Relaxed structures from a DFT study of these cases:
- an As dangling bond (backed by two Ga) with added H near the interface of Al2O3 on As-terminated GaAs(001)
- an As dangling bond (backed by two Ga) near the interface of Al2O3 on As-terminated GaAs(001)

They can include metastable forms and reference structures, such as a clean host or a free molecule. Learned potentials proposed many of the starting structures, and made any amorphous part.

A periodic cell (Al56As56Ga48H5O78, charge -1), relaxed in r2SCAN:
243
Lattice="11.3358 0 0 0 11.3358 0 -0.0883 -0.3394 31.3893" pbc="T T T"
As 9.626 3.463 0.039
As 3.639 3.524 0.259
As 1.112 6.524 0.255
As 7.548 7.31 0.29
As 0.873 0.402 0.369
H 0.045 5.47 0.498
As 10.329 10.021 0.546
As 4.856 10.149 0.735
As 6.565 0.586 0.907
Ga 8.573 5.278 1.402
Ga 11.173 2.527 1.624
Ga 2.699 5.272 1.692
Ga 5.384 2.674 1.759
Ga 0.039 8.065 1.811
Ga 5.897 8.164 1.869
Ga 2.755 11.025 1.887
Ga 8.575 10.94 2.076
As 7.054 3.997 3.002
As 4.237 6.732 3.041
As 9.841 6.675 3.117
As 1.326 3.846 3.156
As 1.442 9.485 3.244
As 4.11 1.177 3.282
As 9.945 1.163 3.278
As 7.144 9.526 3.436
Ga 8.419 2.594 4.544
Ga 5.569 5.277 4.547
Ga 11.279 5.293 4.562
Ga 2.872 8.069 4.615
Ga 0.002 10.971 4.635
Ga 5.592 11.029 4.636
Ga 2.771 2.614 4.729
Ga 8.552 8.043 4.72
As 7.103 1.075 5.934
As 1.381 1.071 6.049
As 9.857 3.922 6.031
As 1.416 6.664 6.002
As 7.015 6.677 6.02
As 4.219 9.557 6.039
As 4.357 3.822 6.112
As 9.96 9.527 6.059
Ga 2.874 5.258 7.392
Ga 0.037 8.103 7.438
Ga 8.481 10.991 7.42
Ga 11.281 2.471 7.455
Ga 8.457 5.332 7.459
Ga 5.653 8.139 7.453
Ga 2.77 10.965 7.458
Ga 6.061 2.075 7.878
H 7.004 1.094 8.816
As 1.378 3.911 8.846
As 4.122 1.045 8.905
As 9.883 1.064 8.88
As 7.08 3.995 8.941
As 4.198 6.75 8.863
As 9.902 6.742 8.855
As 1.389 9.529 8.885
As 7.066 9.561 8.854
Ga 2.756 2.499 10.299
Ga 8.454 2.493 10.299
Ga 11.289 5.306 10.274
Ga 5.621 5.383 10.302
Ga 8.475 8.143 10.275
Ga 2.815 8.153 10.319
Ga 5.663 11.035 10.255
Ga 11.294 10.952 10.275
As 1.376 1.022 11.692
As 4.222 3.933 11.693
As 9.856 3.933 11.726
As 1.378 6.701 11.707
As 7.08 6.739 11.744
As 4.252 9.595 11.694
As 9.858 9.556 11.726
As 7.079 1.068 11.754
Ga 11.25 2.442 13.027
Ga 5.682 2.557 13.101
Ga 11.254 8.08 13.102
Ga 5.673 8.21 13.09
Ga 2.838 10.986 13.131
Ga 2.794 5.301 13.153
Ga 8.454 5.318 13.235
Ga 8.478 10.978 13.206
As 1.359 3.76 14.448
As 4.252 1.182 14.488
As 4.28 6.797 14.508
As 1.373 9.486 14.461
As 9.941 1.083 14.55
As 7.029 9.537 14.623
As 7.029 3.884 14.687
As 9.903 6.723 14.67
Ga 11.224 5.03 15.91
Ga 2.818 8.166 15.92
Ga 0.106 10.971 15.903
Ga 5.652 11.127 15.909
Ga 2.797 2.487 15.997
Ga 5.479 5.298 16.027
Ga 8.526 2.427 16.085
Ga 8.532 8.22 16.118
As 1.915 6.05 17.031
As 9.577 10.136 17.15
As 3.693 10.19 17.16
As 1.844 0.604 17.407
As 10.115 3.588 17.511
As 3.7 4.33 17.454
As 7.043 6.687 17.508
As 7.035 1.012 17.558
H 5.936 2.095 17.745
H 1.422 6.264 18.451
Al 8.695 5.215 18.591
Al 10.043 9.839 19.412
Al 4.242 10.262 19.502
O 9.737 6.117 19.693
Al 6.401 7.395 19.724
O 10.908 8.329 19.968
O 5.074 8.737 20.027
O 5.303 0.291 20.096
O 8.415 10.136 20.125
O 8.181 4.348 20.162
O 2.242 7.501 20.238
O 2.578 10.314 20.187
Al 7.272 0.134 20.262
O 2.725 1.995 20.267
Al 1.478 0.576 20.397
O 5.477 3.25 20.424
Al 1.196 9.078 20.398
O 0.063 10.655 20.416
O 5.132 6.26 20.456
O 8.258 1.609 20.562
Al 4.441 1.797 20.573
O 0.258 1.967 20.605
O 0.354 4.634 20.625
Al 3.948 7.556 20.71
Al 7.243 3.072 20.815
O 2.842 4.688 20.81
Al 1.547 5.917 20.775
O 7.75 7.749 20.796
Al 1.532 3.271 20.941
Al 9.886 4.762 20.924
Al 9.597 7.425 20.922
Al 4.593 4.701 21.132
Al 9.984 1.666 21.283
Al 7.877 9.249 21.855
O 9.697 3.274 22.07
O 7.205 10.93 22.111
O 9.742 6.059 22.176
O 9.61 8.91 22.154
O 1.069 9.059 22.175
O 1.767 0.624 22.281
O 4.397 1.702 22.346
O 3.77 7.719 22.445
Al 10.939 10.132 22.386
O 10.144 0.411 22.498
O 1.327 6.371 22.502
O 7.009 2.91 22.594
O 4.85 4.537 22.849
O 1.48 3.446 22.889
Al 3.399 0.393 23.016
Al 2.074 7.912 23.019
O 4.144 10.247 22.952
O 6.685 8.532 23.164
Al 4.943 8.814 23.267
Al 5.448 2.606 23.446
Al 8.57 3.067 23.419
Al 1.342 1.801 23.574
Al 7.514 0.23 23.743
Al 1.309 5.064 23.7
Al 9.539 5.94 23.901
O 8.637 1.553 24.234
O 11.21 10.34 24.191
O 6.015 0.943 24.366
O 8.492 4.516 24.366
Al 10.048 0.416 24.54
O 2.743 1.132 24.496
O 8.751 7.397 24.454
O -0.035 1.806 24.617
Al 4.602 5.063 24.584
O 11.102 5.377 24.65
O 2.761 5.612 24.584
O 8.657 10.419 24.556
O 2.061 8.485 24.675
Al 6.743 7.67 24.815
O 4.944 3.323 24.945
O 4.93 8.242 24.937
O 6.288 5.937 25.016
Al 9.118 8.894 25.337
Al 0.781 9.524 25.401
Al 7.502 4.898 25.838
Al 3.489 9.007 25.808
Al 5.618 0.371 26.002
O 4.257 10.599 25.951
Al 2.861 0.553 26.187
O 7.569 8.53 26.257
O 10.728 8.75 26.287
Al -0.02 1.989 26.404
Al 2.735 6.035 26.379
O 1.917 10.353 26.393
O 10.301 0.512 26.5
O 4.156 5.047 26.48
Al 10.824 5.129 26.492
O 8.99 5.634 26.603
Al 4.73 3.39 26.723
O 4.464 1.521 26.836
O 1.713 1.883 26.811
O 6.996 0.066 26.933
O 10.606 3.473 26.954
O 6.557 3.833 26.954
O 1.143 5.614 26.961
O 3.171 7.686 26.963
Al 7.705 8.406 27.984
Al 11.113 8.683 28.11
Al 10.328 0.31 28.274
O 3.751 3.159 28.415
Al 8.833 5.669 28.385
O 7.409 6.738 28.469
Al 1.737 2.371 28.56
O 10.552 5.525 28.648
O 9.4 8.598 28.612
Al 6.944 0.138 28.653
O 11.205 1.774 28.701
Al 6.816 3.576 28.732
O 1.044 7.625 28.676
O 0.196 10.34 28.654
Al 4.445 1.403 28.752
Al 2.966 7.712 28.758
O 8.484 4.032 28.867
Al 1.048 5.745 28.913
O 5.14 -0.235 28.989
O 6.236 1.937 28.986
O 8.804 0.005 29.113
O 2.662 0.89 29.052
Al 10.539 3.536 29.074
O 1.06 3.899 29.138
O 2.915 5.9 29.066
O 7.1 9.535 29.217
O 4.842 7.793 29.282
O 5.662 4.862 29.382
O 2.946 9.433 29.365
Al 3.906 4.492 29.636
Al 1.751 10.746 29.557
Al 6.106 6.572 29.735
Al 4.761 9.55 29.739
Al 8.791 9.716 29.968
H 6.866 0.407 30.839

A periodic cell (Al56As56Ga48H5O78, charge +1), relaxed in HSE06:
243
Lattice="11.3358 0 0 0 11.3358 0 -0.0883 -0.3394 31.3893" pbc="T T T"
As 9.622 3.497 0.027
As 3.603 3.549 0.258
As 1.105 6.544 0.259
As 7.555 7.382 0.285
As 0.848 0.415 0.36
H 0.042 5.49 0.521
As 10.32 10.054 0.547
As 4.85 10.175 0.733
As 6.545 0.603 0.914
Ga 8.591 5.346 1.338
Ga 11.172 2.555 1.596
Ga 5.369 2.711 1.715
Ga 2.701 5.307 1.679
Ga 0.031 8.095 1.795
Ga 5.898 8.199 1.861
Ga 2.73 11.037 1.854
Ga 8.567 10.972 2.061
As 7.057 4.057 2.93
As 4.229 6.775 3.04
As 1.316 3.878 3.144
As 9.836 6.705 3.112
As 4.093 1.195 3.24
As 1.427 9.513 3.247
As 9.937 1.191 3.275
As 7.148 9.561 3.445
Ga 8.445 2.708 4.457
Ga 5.638 5.359 4.479
Ga 11.272 5.321 4.55
Ga 2.862 8.099 4.612
Ga 0.01 11.019 4.629
Ga 5.531 11.016 4.579
Ga 2.703 2.568 4.673
Ga 8.527 8.041 4.714
As 6.84 1.374 5.787
As 9.857 3.949 6.03
As 4.205 3.992 5.99
As 1.409 6.689 5.996
As 7.026 6.679 6.05
As 9.991 9.508 6.037
As 4.212 9.576 6.048
As 1.389 1.07 6.085
H 7.86 0.535 6.56
Ga 11.284 2.497 7.436
Ga 5.638 8.141 7.437
Ga 5.56 2.611 7.487
Ga 2.803 5.338 7.474
Ga 8.461 5.318 7.492
Ga 0.061 8.099 7.465
Ga 2.809 10.986 7.497
Ga 8.79 10.673 7.778
As 4.241 1.091 8.876
As 9.934 1.102 8.95
As 1.379 3.892 8.872
As 7.054 3.91 8.91
As 9.909 6.741 8.871
As 4.224 6.759 8.89
As 1.409 9.545 8.9
As 7.029 9.52 8.934
Ga 2.811 2.492 10.311
Ga 11.301 5.309 10.301
Ga 5.647 5.352 10.316
Ga 8.501 8.11 10.347
Ga 2.818 8.153 10.345
Ga 0.007 10.942 10.348
Ga 5.665 11.046 10.33
Ga 8.443 2.489 10.354
As 1.414 1.042 11.711
As 4.229 3.943 11.71
As 9.844 3.947 11.729
As 1.388 6.703 11.726
As 4.242 9.612 11.707
As 7.089 1.065 11.788
As 7.082 6.718 11.764
As 9.874 9.556 11.755
Ga 11.253 2.449 13.035
Ga 5.683 2.575 13.128
Ga 11.268 8.077 13.136
Ga 5.69 8.223 13.099
Ga 2.806 5.313 13.184
Ga 2.845 11.004 13.178
Ga 8.453 5.319 13.28
Ga 8.5 10.97 13.251
As 1.361 3.771 14.449
As 4.266 1.192 14.508
As 4.298 6.814 14.507
As 1.384 9.489 14.477
As 9.959 1.089 14.565
As 7.04 9.537 14.641
As 7.037 3.882 14.709
As 9.908 6.731 14.69
Ga 11.228 5.036 15.924
Ga 2.838 8.175 15.931
Ga 0.113 10.966 15.929
Ga 5.667 11.135 15.929
Ga 2.796 2.496 16.008
Ga 5.494 5.317 16.04
Ga 8.539 2.423 16.113
Ga 8.541 8.224 16.157
As 1.932 6.065 17.003
As 3.695 10.206 17.16
As 9.548 10.179 17.157
As 1.863 0.604 17.404
As 3.695 4.356 17.44
As 10.138 3.585 17.52
As 7.054 6.682 17.517
As 7.037 1.025 17.566
H 5.942 2.114 17.729
H 1.472 6.338 18.415
Al 8.705 5.205 18.6
Al 10.029 9.845 19.427
Al 4.233 10.257 19.513
O 9.739 6.112 19.698
Al 6.387 7.39 19.737
O 10.892 8.335 19.954
O 5.054 8.721 20.014
O 5.302 0.284 20.097
O 8.398 10.132 20.123
O 8.189 4.335 20.154
O 2.225 7.482 20.244
O 2.563 10.302 20.177
Al 7.266 0.128 20.295
O 2.723 1.982 20.27
Al 1.477 0.565 20.426
O 5.477 3.243 20.426
Al 1.18 9.069 20.402
O 0.057 10.652 20.422
O 5.12 6.253 20.459
O 8.255 1.601 20.566
Al 4.439 1.79 20.581
O 0.258 1.957 20.613
O 0.358 4.628 20.629
Al 3.933 7.546 20.711
Al 7.246 3.067 20.816
O 2.842 4.675 20.817
Al 1.55 5.902 20.806
O 7.742 7.746 20.794
Al 1.531 3.261 20.948
Al 9.889 4.76 20.93
Al 9.589 7.422 20.921
Al 4.591 4.691 21.139
Al 9.983 1.662 21.291
Al 7.871 9.24 21.86
O 9.691 3.27 22.067
O 9.603 8.905 22.145
O 7.205 10.92 22.119
O 9.739 6.058 22.175
O 1.056 9.049 22.175
O 1.776 0.617 22.289
O 4.397 1.7 22.35
O 3.765 7.721 22.444
Al 10.93 10.123 22.386
O 10.145 0.405 22.502
O 1.328 6.367 22.519
O 7.009 2.909 22.59
O 1.477 3.44 22.891
O 4.849 4.521 22.855
Al 3.407 0.392 23.028
Al 2.073 7.914 23.02
O 4.138 10.243 22.955
O 6.68 8.527 23.165
Al 4.94 8.813 23.269
Al 5.447 2.617 23.439
Al 8.565 3.064 23.414
Al 1.343 1.796 23.569
Al 7.514 0.23 23.746
Al 1.31 5.054 23.703
Al 9.535 5.934 23.898
O 8.638 1.552 24.228
O 11.201 10.331 24.19
O 6.014 0.94 24.359
O 8.488 4.512 24.363
Al 10.046 0.412 24.525
O 2.739 1.136 24.498
O 8.755 7.393 24.456
O -0.034 1.8 24.61
Al 4.604 5.056 24.586
O 11.098 5.361 24.647
O 2.762 5.6 24.584
O 8.657 10.421 24.557
O 2.062 8.486 24.674
Al 6.743 7.671 24.813
O 4.969 3.326 24.95
O 4.932 8.248 24.939
O 6.284 5.94 25.016
Al 9.121 8.894 25.327
Al 0.781 9.523 25.396
Al 7.495 4.897 25.827
Al 3.488 9.007 25.8
O 4.245 10.602 25.95
Al 5.606 0.372 25.989
Al 2.853 0.545 26.18
O 7.579 8.524 26.256
O 10.729 8.754 26.286
Al -0.017 1.984 26.383
Al 2.735 6.037 26.365
O 1.911 10.347 26.396
O 10.302 0.524 26.508
O 4.148 5.041 26.478
Al 10.824 5.117 26.474
O 8.993 5.612 26.598
Al 4.737 3.392 26.72
O 4.457 1.522 26.831
O 1.704 1.865 26.824
O 6.979 0.063 26.922
O 10.629 3.465 26.974
O 6.556 3.848 26.962
O 1.139 5.617 26.951
O 3.17 7.685 26.96
Al 7.719 8.407 27.978
Al 11.116 8.691 28.097
Al 10.327 0.323 28.273
O 3.782 3.161 28.416
Al 8.834 5.652 28.371
O 7.43 6.742 28.482
Al 6.94 0.141 28.631
Al 1.714 2.357 28.564
O 9.409 8.61 28.615
Al 4.451 1.406 28.729
O 11.205 1.773 28.74
Al 6.81 3.58 28.729
O 10.552 5.514 28.65
O 1.04 7.626 28.673
Al 2.958 7.715 28.749
O 0.191 10.346 28.663
O 8.479 4.029 28.879
Al 1.05 5.743 28.872
O 5.143 -0.229 28.999
O 6.241 1.936 28.986
Al 10.555 3.546 29.041
O 8.799 0.019 29.111
O 2.666 0.902 29.072
O 1.073 3.902 29.134
O 2.908 5.908 29.07
O 7.108 9.539 29.209
O 4.839 7.8 29.29
O 5.668 4.874 29.409
O 2.941 9.436 29.373
Al 1.751 10.754 29.534
Al 3.907 4.502 29.614
Al 6.111 6.587 29.725
Al 4.755 9.555 29.726
Al 8.794 9.731 29.942
H 6.842 0.427 30.852

A periodic cell (Al56As56Ga48H5O78, net moment 1 μB), relaxed in HSE06:
243
Lattice="11.3358 0 0 0 11.3358 0 -0.0883 -0.3394 31.3893" pbc="T T T"
As 9.624 3.502 0.022
As 3.607 3.55 0.249
As 1.103 6.54 0.252
As 7.57 7.417 0.264
As 0.833 0.414 0.356
H 0.043 5.484 0.518
As 10.311 10.049 0.541
As 4.854 10.183 0.732
As 6.553 0.609 0.908
Ga 8.592 5.367 1.325
Ga 11.165 2.556 1.605
Ga 5.377 2.718 1.715
Ga 2.706 5.308 1.679
Ga 0.036 8.1 1.795
Ga 2.72 11.058 1.838
Ga 5.914 8.217 1.864
Ga 8.569 10.971 2.069
As 7.068 4.08 2.903
As 4.242 6.78 3.03
As 1.316 3.882 3.141
As 9.84 6.707 3.106
As 4.081 1.205 3.217
As 1.441 9.517 3.236
As 9.938 1.19 3.285
As 7.152 9.572 3.46
Ga 8.423 2.711 4.452
Ga 5.65 5.362 4.477
Ga 11.273 5.321 4.555
Ga 2.876 8.104 4.611
Ga 0.008 10.995 4.638
Ga 5.521 11.053 4.568
Ga 2.708 2.571 4.674
Ga 8.554 8.056 4.724
As 6.765 1.449 5.712
As 9.859 3.937 6.026
As 4.196 4.014 5.983
As 1.418 6.691 5.992
As 7.037 6.687 6.047
As 4.231 9.581 6.044
As 1.39 1.068 6.082
As 10.016 9.492 6.061
H 7.794 0.434 6.591
Ga 5.554 2.62 7.448
Ga 11.275 2.478 7.454
Ga 2.802 5.346 7.468
Ga 8.468 5.314 7.487
Ga 0.072 8.096 7.457
Ga 5.664 8.158 7.456
Ga 2.817 10.984 7.491
Ga 8.694 10.783 7.638
As 4.263 1.086 8.864
As 1.391 3.884 8.868
As 7.062 3.892 8.898
As 9.923 6.732 8.87
As 4.238 6.755 8.887
As 1.423 9.538 8.902
As 7.084 9.509 8.939
As 9.951 1.06 8.959
Ga 2.825 2.477 10.302
Ga 8.473 2.467 10.329
Ga -0.026 5.297 10.295
Ga 5.664 5.341 10.307
Ga 2.834 8.148 10.339
Ga 8.51 8.098 10.342
Ga 0.019 10.941 10.344
Ga 5.693 11.017 10.303
As 1.436 1.027 11.718
As 4.242 3.933 11.707
As 9.853 3.934 11.729
As 1.398 6.695 11.724
As 4.259 9.606 11.706
As 7.101 1.056 11.775
As 7.101 6.699 11.771
As 9.889 9.545 11.755
Ga 11.268 2.437 13.028
Ga 5.698 2.56 13.12
Ga 11.277 8.069 13.133
Ga 5.703 8.208 13.09
Ga 2.815 5.302 13.176
Ga 2.866 10.995 13.179
Ga 8.51 10.963 13.236
Ga 8.465 5.301 13.28
As 4.283 1.182 14.516
As 1.369 3.762 14.453
As 4.306 6.803 14.508
As 1.396 9.48 14.48
As 9.968 1.081 14.564
As 7.049 9.529 14.637
As 7.048 3.866 14.716
As 9.919 6.718 14.694
Ga 11.238 5.027 15.929
Ga 2.845 8.162 15.931
Ga 0.121 10.958 15.925
Ga 5.679 11.12 15.934
Ga 2.808 2.486 16.006
Ga 5.501 5.303 16.036
Ga 8.551 2.412 16.117
Ga 8.549 8.217 16.149
As 1.944 6.049 17.015
As 3.699 10.197 17.164
As 9.558 10.167 17.158
As 1.868 0.597 17.41
As 3.708 4.342 17.446
As 10.14 3.583 17.532
As 7.054 6.68 17.52
As 7.051 1.007 17.579
H 5.955 2.095 17.75
H 1.485 6.314 18.43
Al 8.704 5.206 18.603
Al 10.031 9.843 19.427
Al 4.231 10.258 19.513
O 9.736 6.114 19.706
Al 6.387 7.39 19.737
O 10.892 8.333 19.964
O 5.054 8.724 20.02
O 5.296 0.287 20.1
O 8.402 10.133 20.128
O 8.185 4.339 20.162
O 2.563 10.303 20.187
Al 7.269 0.132 20.279
O 2.719 1.986 20.278
O 2.224 7.485 20.253
Al 1.474 0.568 20.426
O 5.474 3.244 20.431
Al 1.179 9.072 20.409
O 0.056 10.652 20.427
O 5.117 6.255 20.465
O 8.256 1.605 20.571
Al 4.435 1.792 20.584
O 0.254 1.96 20.618
O 0.354 4.63 20.637
Al 3.932 7.549 20.716
Al 7.244 3.069 20.82
O 2.837 4.677 20.823
Al 1.546 5.904 20.809
O 7.738 7.749 20.799
Al 9.884 4.762 20.935
Al 9.586 7.424 20.928
Al 1.526 3.262 20.957
Al 4.587 4.692 21.142
Al 9.98 1.664 21.296
Al 7.868 9.247 21.859
O 9.689 3.272 22.073
O 7.201 10.926 22.115
O 9.736 6.059 22.183
O 9.599 8.907 22.151
O 1.052 9.051 22.181
O 1.769 0.622 22.295
O 4.393 1.704 22.353
O 3.761 7.725 22.448
Al 10.926 10.126 22.391
O 10.143 0.408 22.506
O 1.324 6.368 22.523
O 7.005 2.911 22.594
O 1.469 3.442 22.901
O 4.844 4.524 22.857
Al 3.4 0.398 23.031
Al 2.069 7.914 23.024
O 4.131 10.249 22.958
O 6.674 8.534 23.165
Al 4.934 8.82 23.272
Al 5.443 2.618 23.443
Al 8.562 3.067 23.419
Al 1.335 1.797 23.58
Al 7.51 0.234 23.744
Al 1.303 5.058 23.713
Al 9.531 5.936 23.907
O 8.633 1.554 24.23
O 11.193 10.329 24.196
O 6.011 0.943 24.361
O 8.48 4.515 24.365
Al 10.04 0.413 24.538
O 2.735 1.141 24.502
O 8.749 7.397 24.454
O -0.039 1.796 24.625
Al 4.599 5.06 24.59
O 2.757 5.604 24.589
O 8.65 10.424 24.556
O 11.093 5.367 24.656
O 2.054 8.486 24.677
Al 6.737 7.676 24.812
O 4.926 8.255 24.941
O 4.963 3.329 24.952
O 6.279 5.945 25.014
Al 9.116 8.897 25.327
Al 0.774 9.522 25.402
Al 7.489 4.903 25.83
Al 3.48 9.016 25.805
Al 5.604 0.379 25.994
O 4.244 10.608 25.951
Al 2.852 0.552 26.186
O 7.571 8.532 26.249
O 10.722 8.754 26.289
Al -0.029 1.98 26.406
Al 2.734 6.04 26.376
O 1.913 10.349 26.389
O 10.289 0.516 26.512
O 4.15 5.048 26.477
Al 10.819 5.124 26.493
O 8.984 5.621 26.594
Al 4.733 3.397 26.725
O 4.452 1.527 26.832
O 1.7 1.869 26.824
O 6.978 0.075 26.925
O 10.613 3.469 26.971
O 6.551 3.851 26.962
O 1.139 5.617 26.953
O 3.166 7.691 26.961
Al 7.706 8.411 27.971
Al 11.103 8.69 28.107
Al 10.313 0.311 28.282
O 3.777 3.17 28.413
Al 8.825 5.664 28.369
O 7.413 6.745 28.465
Al 6.933 0.143 28.637
Al 1.709 2.36 28.566
O 10.546 5.525 28.629
O 9.393 8.607 28.613
Al 4.444 1.415 28.738
O 11.194 1.772 28.717
Al 6.805 3.588 28.733
O 1.034 7.629 28.673
O 0.188 10.344 28.657
Al 2.954 7.722 28.753
O 8.472 4.04 28.874
Al 1.045 5.747 28.884
O 5.135 -0.22 28.996
O 6.235 1.944 28.984
Al 10.542 3.545 29.047
O 8.786 0.001 29.118
O 2.66 0.905 29.068
O 1.059 3.902 29.129
O 2.905 5.911 29.06
O 7.081 9.537 29.194
O 4.828 7.803 29.288
O 5.665 4.883 29.407
O 2.938 9.442 29.371
Al 1.744 10.756 29.546
Al 3.905 4.509 29.619
Al 6.107 6.598 29.727
Al 4.757 9.56 29.73
Al 8.76 9.707 29.966
H 6.863 0.429 30.846

A periodic cell (Al56As56Ga48H5O78, charge -1), relaxed in HSE06:
243
Lattice="11.3358 0 0 0 11.3358 0 -0.0883 -0.3394 31.3893" pbc="T T T"
As 9.625 3.47 0.016
As 3.622 3.507 0.234
As 1.103 6.503 0.243
As 7.558 7.344 0.284
As 0.87 0.407 0.371
H 0.033 5.457 0.503
As 10.344 10.039 0.534
As 4.862 10.162 0.734
As 6.563 0.583 0.914
Ga 8.583 5.295 1.373
Ga 11.156 2.545 1.626
Ga 5.364 2.678 1.746
Ga 2.706 5.26 1.673
Ga 0.045 8.08 1.784
Ga 5.9 8.178 1.867
Ga 2.757 11.02 1.889
Ga 8.589 10.938 2.074
As 7.064 3.981 2.963
As 4.236 6.735 3.025
As 1.339 3.838 3.144
As 9.843 6.696 3.085
As 1.435 9.491 3.241
As 4.114 1.174 3.284
As 9.954 1.155 3.283
As 7.146 9.54 3.439
Ga 8.398 2.567 4.528
Ga 5.652 5.331 4.49
Ga 11.286 5.31 4.514
Ga 2.87 8.075 4.606
Ga 2.654 2.475 4.74
Ga 8.544 8.036 4.713
Ga 0.068 11.025 4.68
Ga 5.604 11.043 4.656
As 9.808 3.977 5.919
As 7.057 1.124 6.018
As 4.225 3.934 5.965
As 1.397 6.683 5.993
As 7.01 6.692 6.048
As 9.951 9.547 6.023
As 4.199 9.577 6.029
As 1.235 1.169 6.216
Ga 5.616 2.529 7.432
Ga 2.849 5.325 7.437
Ga 0.017 8.136 7.441
Ga 5.631 8.171 7.437
Ga 2.753 11.028 7.416
Ga 8.481 10.963 7.407
Ga 8.47 5.293 7.473
Ga 10.883 2.881 7.835
As 4.243 1.059 8.845
H 9.929 3.866 8.789
As 9.906 6.746 8.847
As 9.852 0.961 8.918
As 1.49 3.914 8.893
As 7.037 3.889 8.884
As 4.232 6.759 8.876
As 1.424 9.535 8.87
As 7.064 9.566 8.856
Ga 11.299 5.279 10.247
Ga 2.854 2.46 10.297
Ga 8.472 2.461 10.286
Ga 5.646 5.334 10.284
Ga 2.806 8.137 10.322
Ga 8.495 8.148 10.273
Ga -0.02 10.902 10.289
Ga 5.673 11.014 10.279
As 1.393 1.023 11.67
As 4.24 3.932 11.717
As 9.842 3.93 11.713
As 1.369 6.697 11.719
As 7.093 6.724 11.721
As 9.867 9.542 11.749
As 4.24 9.6 11.686
As 7.075 1.063 11.762
Ga 11.25 2.439 13.01
Ga 5.689 2.553 13.119
Ga 11.262 8.07 13.122
Ga 5.69 8.206 13.066
Ga 2.832 10.998 13.137
Ga 2.794 5.308 13.157
Ga 8.456 5.311 13.24
Ga 8.483 10.974 13.213
As 1.357 3.758 14.445
As 4.253 1.178 14.503
As 4.296 6.802 14.498
As 1.378 9.489 14.471
As 9.952 1.08 14.554
As 7.033 9.528 14.625
As 7.041 3.876 14.702
As 9.903 6.716 14.683
Ga 11.223 5.023 15.916
Ga 2.83 8.162 15.911
Ga 0.106 10.965 15.917
Ga 5.656 11.117 15.917
Ga 2.793 2.486 16
Ga 5.488 5.3 16.023
Ga 8.541 2.421 16.102
Ga 8.535 8.216 16.13
As 1.931 6.048 17.007
As 3.682 10.194 17.162
As 9.55 10.161 17.155
As 1.854 0.596 17.417
As 3.697 4.342 17.441
As 10.13 3.582 17.532
As 7.048 6.677 17.517
As 7.038 1.003 17.569
H 5.941 2.088 17.755
H 1.47 6.309 18.426
Al 8.702 5.208 18.6
Al 10.035 9.838 19.417
Al 4.232 10.256 19.503
O 9.735 6.114 19.707
Al 6.392 7.388 19.731
O 10.896 8.331 19.966
O 5.058 8.723 20.019
O 5.296 0.283 20.099
O 8.408 10.132 20.129
O 8.184 4.342 20.168
O 2.568 10.299 20.19
Al 7.272 0.132 20.26
O 2.724 1.989 20.278
O 2.229 7.484 20.253
Al 1.477 0.568 20.407
O 5.478 3.242 20.432
Al 1.184 9.071 20.407
O 0.059 10.65 20.426
O 5.122 6.254 20.466
O 8.26 1.604 20.567
Al 4.439 1.79 20.58
O 0.258 1.96 20.615
O 0.356 4.63 20.639
Al 3.938 7.549 20.714
Al 7.247 3.067 20.819
O 2.841 4.676 20.825
Al 1.55 5.904 20.805
O 7.74 7.749 20.8
Al 9.885 4.761 20.933
Al 9.588 7.423 20.929
Al 1.53 3.262 20.956
Al 4.591 4.691 21.14
Al 9.984 1.663 21.291
Al 7.872 9.25 21.854
O 9.693 3.27 22.072
O 7.206 10.928 22.111
O 9.74 6.058 22.185
O 9.603 8.907 22.151
O 1.057 9.049 22.179
O 1.772 0.622 22.287
O 4.399 1.698 22.351
O 3.767 7.723 22.447
Al 10.931 10.127 22.384
O 10.146 0.408 22.503
O 1.329 6.365 22.522
O 7.01 2.906 22.594
O 1.473 3.441 22.901
O 4.85 4.523 22.856
Al 3.401 0.393 23.023
Al 2.074 7.912 23.021
O 4.135 10.244 22.962
O 6.681 8.535 23.168
Al 4.941 8.817 23.273
Al 5.449 2.609 23.444
Al 8.568 3.064 23.419
Al 1.341 1.794 23.577
Al 7.519 0.23 23.74
Al 1.307 5.057 23.715
Al 9.537 5.934 23.911
O 8.641 1.551 24.23
O 11.203 10.331 24.189
O 6.021 0.939 24.363
O 8.486 4.512 24.365
Al 10.049 0.411 24.538
O 2.742 1.133 24.497
O 8.754 7.396 24.457
O -0.032 1.796 24.621
Al 4.604 5.055 24.59
O 2.763 5.599 24.59
O 8.659 10.421 24.556
O 11.099 5.368 24.66
O 2.06 8.482 24.673
Al 6.744 7.674 24.816
O 4.962 3.321 24.948
O 4.932 8.249 24.94
O 6.287 5.941 25.014
Al 9.121 8.895 25.332
Al 0.781 9.521 25.396
Al 7.496 4.899 25.833
Al 3.484 9.012 25.804
O 4.254 10.602 25.948
Al 5.615 0.372 25.997
Al 2.863 0.549 26.184
O 7.578 8.528 26.256
O 10.731 8.752 26.285
Al -0.017 1.979 26.406
Al 2.741 6.033 26.38
O 1.923 10.345 26.381
O 10.304 0.51 26.504
O 4.159 5.042 26.473
Al 10.826 5.123 26.505
O 8.987 5.62 26.596
Al 4.738 3.389 26.724
O 4.463 1.52 26.83
O 1.713 1.87 26.814
O 6.988 0.065 26.928
O 10.616 3.464 26.964
O 6.557 3.84 26.956
O 1.149 5.611 26.957
O 3.173 7.686 26.958
Al 7.717 8.408 27.981
Al 11.118 8.686 28.106
Al 10.332 0.307 28.275
O 3.773 3.161 28.404
Al 8.83 5.66 28.374
O 7.42 6.743 28.47
Al 6.944 0.134 28.643
Al 1.731 2.358 28.559
O 10.555 5.52 28.62
O 9.409 8.604 28.61
Al 4.452 1.405 28.743
O 11.213 1.767 28.703
Al 6.81 3.581 28.731
O 1.047 7.624 28.671
O 0.202 10.34 28.653
Al 2.967 7.714 28.751
O 8.475 4.036 28.869
Al 1.055 5.743 28.901
O 5.144 -0.233 28.991
O 6.24 1.937 28.978
O 8.805 0.008 29.107
O 2.669 0.891 29.052
Al 10.554 3.535 29.059
O 1.069 3.895 29.125
O 2.919 5.903 29.057
O 7.111 9.539 29.207
O 4.841 7.8 29.281
O 5.666 4.872 29.39
O 2.944 9.433 29.366
Al 3.91 4.492 29.624
Al 1.754 10.75 29.559
Al 6.111 6.584 29.733
Al 4.755 9.554 29.738
Al 8.795 9.722 29.96
H 6.84 0.419 30.843
